Relaxed structures from a DFT study of the (210) twin boundary in MnP-type NiSi

They can include metastable forms and reference structures, such as a clean host or a free molecule. Learned potentials proposed many of the starting structures, and made any amorphous part.

One form of the boundary (52 Ni and 52 Si atoms), relaxed in r2SCAN:
104
Lattice="5.5689 0 0 0 8.4184 0 0 0 26.7511" pbc="T T T"
Si 3.278 1.653 0.275
Si 5.075 5.862 0.275
Si 2.337 4.109 0.699
Si 0.448 8.318 0.699
Ni 1.068 2.196 0.955
Ni 1.716 6.405 0.955
Ni 4.529 0.897 2.092
Ni 3.824 5.106 2.092
Si 5.14 3.231 2.27
Si 3.213 7.44 2.27
Si 2.348 1.467 2.706
Si 0.436 5.676 2.706
Ni 1.741 3.77 2.969
Ni 1.043 7.979 2.969
Ni 3.859 2.565 4.011
Ni 4.494 6.774 4.011
Si 5.125 0.601 4.449
Si 3.228 4.811 4.449
Si 0.508 2.955 4.752
Si 2.276 7.164 4.752
Ni 1.77 1.083 4.889
Ni 1.014 5.292 4.889
Si 3.428 1.951 6.155
Ni 4.565 3.931 6.155
Si 4.925 6.161 6.155
Ni 3.788 8.14 6.155
Ni 1.77 1.083 7.422
Ni 1.014 5.292 7.422
Si 0.508 2.955 7.559
Si 2.276 7.164 7.559
Si 5.125 0.601 7.862
Si 3.228 4.811 7.862
Ni 3.859 2.565 8.3
Ni 4.494 6.774 8.3
Ni 1.741 3.77 9.342
Ni 1.043 7.979 9.342
Si 2.348 1.467 9.605
Si 0.436 5.676 9.605
Si 5.14 3.231 10.041
Si 3.213 7.44 10.041
Ni 4.529 0.897 10.219
Ni 3.824 5.106 10.219
Ni 1.068 2.196 11.356
Ni 1.716 6.405 11.356
Si 2.337 4.109 11.612
Si 0.448 8.318 11.612
Si 3.278 1.653 12.036
Si 5.075 5.862 12.036
Ni 4.526 3.564 12.314
Ni 3.828 7.773 12.314
Ni 1.741 0.645 13.373
Ni 1.043 4.854 13.373
Si 0.494 2.557 13.65
Si 2.291 6.766 13.65
Si 5.121 0.101 14.074
Si 3.232 4.31 14.074
Ni 3.853 2.014 14.331
Ni 4.501 6.223 14.331
Ni 1.745 3.312 15.467
Ni 1.04 7.521 15.467
Si 2.356 0.979 15.645
Si 0.429 5.188 15.645
Si 5.133 2.742 16.081
Si 3.221 6.952 16.081
Ni 4.526 0.439 16.345
Ni 3.828 4.648 16.345
Ni 1.075 1.644 17.387
Ni 1.709 5.853 17.387
Si 2.34 3.608 17.824
Si 0.444 7.817 17.824
Si 3.293 1.254 18.127
Si 5.061 5.463 18.127
Ni 4.555 3.126 18.265
Ni 3.799 7.335 18.265
Ni 1.781 0.278 19.531
Si 0.644 2.258 19.531
Ni 1.004 4.488 19.531
Si 2.141 6.467 19.531
Ni 4.555 3.126 20.797
Ni 3.799 7.335 20.797
Si 3.293 1.254 20.935
Si 5.061 5.463 20.935
Si 2.34 3.608 21.238
Si 0.444 7.817 21.238
Ni 1.075 1.644 21.675
Ni 1.709 5.853 21.675
Ni 4.526 0.439 22.717
Ni 3.828 4.648 22.717
Si 5.133 2.742 22.981
Si 3.221 6.952 22.981
Si 2.356 0.979 23.417
Si 0.429 5.188 23.417
Ni 1.745 3.312 23.595
Ni 1.04 7.521 23.595
Ni 3.853 2.014 24.731
Ni 4.501 6.223 24.731
Si 5.121 0.101 24.988
Si 3.232 4.31 24.988
Si 0.494 2.557 25.412
Si 2.291 6.766 25.412
Ni 1.741 0.645 25.689
Ni 1.043 4.854 25.689
Ni 4.526 3.564 26.748
Ni 3.828 7.773 26.748

One form of the boundary (48 Ni and 48 Si atoms), relaxed in r2SCAN:
96
Lattice="5.5689 0 0 0 8.4184 0 0 0 24.3832" pbc="T T T"
Ni 2.196 7.804 0.51
Ni 2.869 3.559 0.602
Si 1.558 1.679 0.778
Si 3.452 5.88 0.806
Si 4.395 8.331 1.196
Si 0.671 4.113 1.305
Ni 4.961 2.213 1.512
Ni 0.095 6.428 1.462
Ni 2.878 0.962 2.518
Ni 2.205 5.127 2.603
Si 1.639 7.431 2.792
Si 3.468 3.225 2.926
Si 4.404 5.631 3.204
Si 0.691 1.445 3.257
Ni 5.013 7.931 3.487
Ni 0.088 3.723 3.639
Ni 2.884 6.705 4.558
Si 3.39 0.473 4.725
Ni 2.202 2.451 4.677
Si 1.581 4.829 4.93
Si 0.855 7.423 5.322
Ni 5.567 1.171 5.418
Ni 4.971 5.603 5.436
Si 4.373 3.168 5.502
Si 3.98 7.377 6.696
Ni 3.383 1.394 6.762
Ni 2.786 5.381 6.78
Si 1.929 3.214 6.877
Si 1.204 0.62 7.269
Si 4.963 4.682 7.473
Ni 0.582 6.66 7.521
Ni 5.47 2.495 7.64
Ni 2.697 7.932 8.559
Ni 3.34 3.722 8.711
Si 2.094 5.655 8.942
Si 3.949 1.422 8.994
Si 4.885 7.434 9.272
Si 1.146 3.221 9.407
Ni 0.58 0.918 9.595
Ni 5.476 5.172 9.68
Ni 2.69 2.219 10.736
Ni 3.393 6.422 10.686
Si 2.114 8.322 10.893
Si 3.958 4.122 11.002
Si 4.901 1.67 11.393
Si 1.226 5.888 11.421
Ni 5.485 7.769 11.596
Ni 0.588 3.595 11.688
Ni 3.373 0.614 12.702
Ni 2.7 4.859 12.793
Si 2.117 2.539 12.997
Si 4.01 6.74 12.969
Si 1.174 0.087 13.387
Si 4.898 4.306 13.497
Ni 5.474 1.99 13.654
Ni 0.608 6.206 13.704
Ni 2.691 7.456 14.71
Ni 3.364 3.292 14.795
Si 3.93 0.988 14.983
Si 2.101 5.194 15.118
Si 1.165 2.788 15.395
Si 4.878 6.973 15.448
Ni 0.556 0.487 15.679
Ni 5.481 4.695 15.83
Ni 2.685 1.714 16.75
Ni 3.367 5.968 16.869
Si 2.179 7.945 16.917
Si 3.988 3.59 17.121
Si 4.714 0.995 17.513
Ni 0.598 2.815 17.628
Ni 0.002 7.247 17.61
Si 1.196 5.251 17.694
Si 1.589 1.041 18.887
Ni 2.783 3.038 18.971
Ni 2.186 7.024 18.954
Si 3.64 5.204 19.068
Si 4.365 7.799 19.46
Ni 4.987 1.758 19.712
Si 0.606 3.736 19.664
Ni 0.099 5.923 19.831
Ni 2.872 0.486 20.751
Ni 2.229 4.697 20.903
Si 3.475 2.764 21.133
Si 1.62 6.997 21.186
Si 0.684 0.984 21.464
Si 4.423 5.197 21.598
Ni 4.989 7.501 21.787
Ni 0.093 3.247 21.872
Ni 2.176 1.997 22.877
Ni 2.879 6.2 22.928
Si 3.455 0.097 23.084
Si 1.611 4.296 23.194
Si 4.343 2.53 23.612
Si 0.668 6.748 23.584
Ni 0.084 0.65 23.788
Ni 4.981 4.823 23.88

One form of the boundary (48 Ni and 48 Si atoms), relaxed in r2SCAN:
96
Lattice="5.5689 0 0 0 8.4184 0 0 0 24.5009" pbc="T T T"
Ni 3.145 1.193 0.545
Ni 2.424 5.402 0.545
Si 3.692 3.496 0.809
Si 1.877 7.706 0.809
Si 0.97 1.729 1.235
Si 4.599 5.939 1.235
Ni 0.315 4.015 1.481
Ni 5.254 8.224 1.481
Ni 2.461 2.777 2.636
Ni 3.108 6.987 2.636
Si 3.821 0.899 2.792
Si 1.748 5.108 2.792
Si 4.653 3.258 3.329
Si 0.916 7.467 3.329
Ni 0.411 1.368 3.455
Ni 5.158 5.577 3.455
Ni 2.564 0.311 4.493
Ni 3.005 4.521 4.493
Si 1.894 2.548 4.923
Si 3.675 6.757 4.923
Si 0.567 0.216 5.525
Si 5.002 4.426 5.525
Ni 5.274 2.252 5.698
Ni 0.295 6.462 5.698
Ni 3.199 3.43 6.716
Ni 2.37 7.639 6.716
Si 3.57 1.15 6.754
Si 1.999 5.36 6.754
Si 0.989 3.016 7.39
Si 4.58 7.225 7.39
Ni 0.289 0.719 7.734
Ni 5.279 4.928 7.734
Ni 2.453 1.938 8.733
Ni 3.116 6.147 8.733
Si 3.731 3.851 8.984
Si 1.838 8.06 8.984
Si 4.601 1.417 9.458
Si 0.968 5.626 9.458
Ni 0.354 3.295 9.667
Ni 5.215 7.505 9.667
Ni 3.108 0.369 10.758
Ni 2.461 4.579 10.758
Si 1.855 2.277 11.021
Si 3.714 6.487 11.021
Si 4.657 4.047 11.454
Si 0.912 8.256 11.454
Ni 5.225 1.747 11.732
Ni 0.344 5.956 11.732
Ni 3.145 3.017 12.796
Ni 2.424 7.226 12.796
Si 3.692 0.713 13.06
Si 1.877 4.922 13.06
Si 0.97 2.48 13.485
Si 4.599 6.689 13.485
Ni 0.315 0.194 13.731
Ni 5.254 4.403 13.731
Ni 2.461 1.432 14.886
Ni 3.108 5.641 14.886
Si 3.821 3.31 15.043
Si 1.748 7.519 15.043
Si 4.653 0.951 15.579
Si 0.916 5.16 15.579
Ni 0.411 2.841 15.705
Ni 5.158 7.051 15.705
Ni 2.564 3.898 16.743
Ni 3.005 8.107 16.743
Si 1.894 1.661 17.173
Si 3.675 5.871 17.173
Si 0.567 3.993 17.775
Si 5.002 8.202 17.775
Ni 5.274 1.957 17.948
Ni 0.295 6.166 17.948
Ni 3.199 0.779 18.966
Si 3.57 3.059 19.004
Ni 2.37 4.988 18.966
Si 1.999 7.268 19.004
Si 0.989 1.193 19.64
Si 4.58 5.402 19.64
Ni 0.289 3.491 19.984
Ni 5.279 7.7 19.984
Ni 2.453 2.272 20.983
Ni 3.116 6.481 20.983
Si 3.731 0.358 21.234
Si 1.838 4.568 21.234
Si 4.601 2.792 21.709
Si 0.968 7.001 21.709
Ni 0.354 0.914 21.918
Ni 5.215 5.123 21.918
Ni 3.108 3.84 23.008
Ni 2.461 8.049 23.008
Si 1.855 1.932 23.272
Si 3.714 6.141 23.272
Si 4.657 0.162 23.704
Si 0.912 4.371 23.704
Ni 5.225 2.463 23.983
Ni 0.344 6.672 23.983

The cleaved cell (52 Ni and 52 Si atoms), relaxed in r2SCAN:
104
Lattice="5.5689 0 0 0 8.4184 0 0 0 39.7511" pbc="T T F"
Si 3.604 1.992 7.145
Si 4.751 6.201 7.145
Ni 4.548 4.009 7.412
Ni 3.806 8.219 7.412
Ni 1.877 1.094 8.421
Si 0.625 2.977 8.433
Ni 0.909 5.304 8.421
Si 2.161 7.186 8.433
Si 5.198 0.668 8.89
Si 3.157 4.877 8.89
Ni 3.86 2.583 9.41
Ni 4.494 6.792 9.41
Ni 1.743 3.772 10.387
Ni 1.043 7.981 10.387
Si 2.348 1.46 10.622
Si 0.438 5.67 10.622
Si 5.177 3.212 11.066
Si 3.178 7.421 11.066
Ni 4.526 0.868 11.271
Ni 3.829 5.077 11.271
Ni 1.071 2.156 12.4
Ni 1.715 6.365 12.4
Si 2.341 4.069 12.65
Si 0.445 8.278 12.65
Si 3.281 1.623 13.074
Si 5.074 5.832 13.074
Ni 4.533 3.538 13.352
Ni 3.822 7.747 13.352
Ni 1.741 0.614 14.416
Ni 1.045 4.823 14.416
Si 0.491 2.524 14.687
Si 2.295 6.734 14.687
Si 5.122 0.066 15.113
Si 3.233 4.275 15.113
Ni 3.852 1.977 15.372
Ni 4.503 6.186 15.372
Ni 1.745 3.274 16.506
Ni 1.04 7.483 16.506
Si 2.355 0.94 16.685
Si 0.43 5.15 16.685
Si 5.135 2.702 17.121
Si 3.22 6.911 17.121
Ni 4.526 0.397 17.388
Ni 3.828 4.606 17.388
Ni 1.075 1.604 18.43
Ni 1.71 5.813 18.43
Si 2.339 3.567 18.865
Si 0.447 7.776 18.865
Si 3.293 1.21 19.167
Si 5.062 5.42 19.167
Ni 4.554 3.083 19.306
Ni 3.801 7.293 19.306
Ni 1.783 0.239 20.577
Si 0.644 2.219 20.571
Ni 1.003 4.448 20.577
Si 2.142 6.428 20.571
Ni 4.557 3.089 21.837
Ni 3.798 7.298 21.837
Si 3.293 1.219 21.974
Si 5.062 5.428 21.974
Si 2.342 3.573 22.281
Si 0.444 7.782 22.281
Ni 1.075 1.612 22.717
Ni 1.711 5.821 22.717
Ni 4.527 0.409 23.751
Ni 3.828 4.618 23.751
Si 5.131 2.711 24.025
Si 3.224 6.921 24.025
Si 2.359 0.948 24.459
Si 0.427 5.158 24.459
Ni 1.746 3.283 24.636
Ni 1.04 7.492 24.636
Ni 3.846 1.989 25.78
Ni 4.509 6.198 25.78
Si 5.118 0.074 26.03
Si 3.237 4.283 26.03
Si 0.48 2.534 26.449
Si 2.306 6.743 26.449
Ni 1.735 0.617 26.726
Ni 1.051 4.827 26.726
Ni 4.522 3.554 27.806
Ni 3.833 7.763 27.806
Si 3.232 1.659 28.061
Si 5.122 5.868 28.061
Si 2.327 4.111 28.511
Si 0.459 8.32 28.511
Ni 1.049 2.213 28.727
Ni 1.737 6.422 28.727
Ni 4.521 0.949 29.805
Ni 3.833 5.158 29.805
Si 5.149 3.27 30.11
Si 3.205 7.48 30.11
Si 2.322 1.494 30.522
Si 0.464 5.703 30.522
Ni 1.746 3.792 30.789
Ni 1.04 8.001 30.789
Ni 3.804 2.646 31.768
Ni 4.551 6.856 31.768
Si 4.956 0.684 32.157
Si 3.399 4.893 32.157
Ni 1.532 1.345 32.606
Si 0.288 3.339 32.6
Ni 1.254 5.554 32.606
Si 2.498 7.548 32.6

The cleaved cell (52 Ni and 52 Si atoms), relaxed in r2SCAN:
104
Lattice="5.5689 0 0 0 8.4184 0 0 0 39.7511" pbc="T T F"
Si 3.689 1.927 7.09
Si 4.872 6.244 7.183
Ni 4.602 4.047 7.443
Ni 3.83 8.194 7.446
Ni 2.2 3.474 7.595
Ni 1.847 1.09 8.477
Ni 0.916 5.365 8.519
Si 2.181 7.214 8.506
Si 0.426 2.911 8.691
Si 5.157 0.6 8.978
Si 3.196 4.914 9.002
Ni 3.831 2.555 9.459
Ni 4.476 6.765 9.485
Ni 1.721 3.76 10.472
Ni 1.024 7.964 10.451
Si 2.316 1.44 10.7
Si 0.425 5.659 10.73
Si 5.126 3.209 11.154
Si 3.163 7.414 11.157
Ni 4.496 0.858 11.355
Ni 3.803 5.082 11.37
Ni 1.043 2.155 12.476
Ni 1.697 6.374 12.5
Si 2.308 4.069 12.734
Si 0.423 8.282 12.73
Si 3.251 1.622 13.158
Si 5.056 5.839 13.168
Ni 4.505 3.538 13.432
Ni 3.8 7.75 13.442
Ni 1.715 0.615 14.5
Ni 1.023 4.824 14.504
Si 0.468 2.526 14.768
Si 2.272 6.737 14.78
Si 5.098 0.071 15.201
Si 3.213 4.279 15.198
Ni 3.826 1.982 15.451
Ni 4.48 6.193 15.462
Ni 1.72 3.279 16.586
Ni 1.016 7.489 16.595
Si 2.331 0.948 16.768
Si 0.409 5.156 16.774
Si 5.108 2.71 17.201
Si 3.197 6.922 17.211
Ni 4.502 0.406 17.473
Ni 3.804 4.616 17.471
Ni 1.048 1.614 18.51
Ni 1.685 5.829 18.519
Si 2.311 3.579 18.944
Si 0.422 7.789 18.952
Si 3.265 1.223 19.246
Si 5.035 5.431 19.253
Ni 4.526 3.095 19.387
Ni 3.777 7.306 19.398
Si 0.622 2.236 20.648
Ni 1.759 0.254 20.66
Ni 0.983 4.466 20.658
Si 2.119 6.443 20.664
Ni 4.536 3.111 21.916
Ni 3.778 7.313 21.93
Si 3.273 1.236 22.053
Si 5.046 5.447 22.059
Si 2.326 3.592 22.355
Si 0.426 7.798 22.368
Ni 1.056 1.632 22.791
Ni 1.69 5.834 22.813
Ni 4.507 0.428 23.834
Ni 3.81 4.641 23.833
Si 5.113 2.733 24.097
Si 3.207 6.937 24.121
Si 2.336 0.967 24.531
Si 0.403 5.179 24.557
Ni 1.73 3.312 24.706
Ni 1.024 7.507 24.729
Ni 3.824 2.008 25.851
Ni 4.492 6.219 25.881
Si 5.1 0.097 26.109
Si 3.214 4.311 26.109
Si 0.45 2.566 26.499
Si 2.28 6.766 26.558
Ni 1.712 0.647 26.793
Ni 1.029 4.848 26.836
Ni 4.502 3.592 27.884
Ni 3.819 7.795 27.893
Si 3.21 1.696 28.118
Si 5.127 5.907 28.174
Si 2.324 4.143 28.606
Si 0.464 8.35 28.59
Ni 1.012 2.285 28.756
Ni 1.711 6.424 28.861
Ni 4.494 0.968 29.854
Ni 3.814 5.226 29.875
Si 5.119 3.311 30.18
Si 3.203 7.494 30.171
Si 2.243 1.53 30.493
Si 0.478 5.705 30.782
Ni 1.041 8.007 30.854
Ni 1.761 3.824 30.964
Ni 3.795 2.442 31.823
Ni 4.486 6.896 31.886
Si 3.654 4.723 32.134
Si 5.226 0.721 32.232
Si 2.938 8.39 32.572
Ni 1.583 1.679 32.661
Si 0.18 3.409 32.656
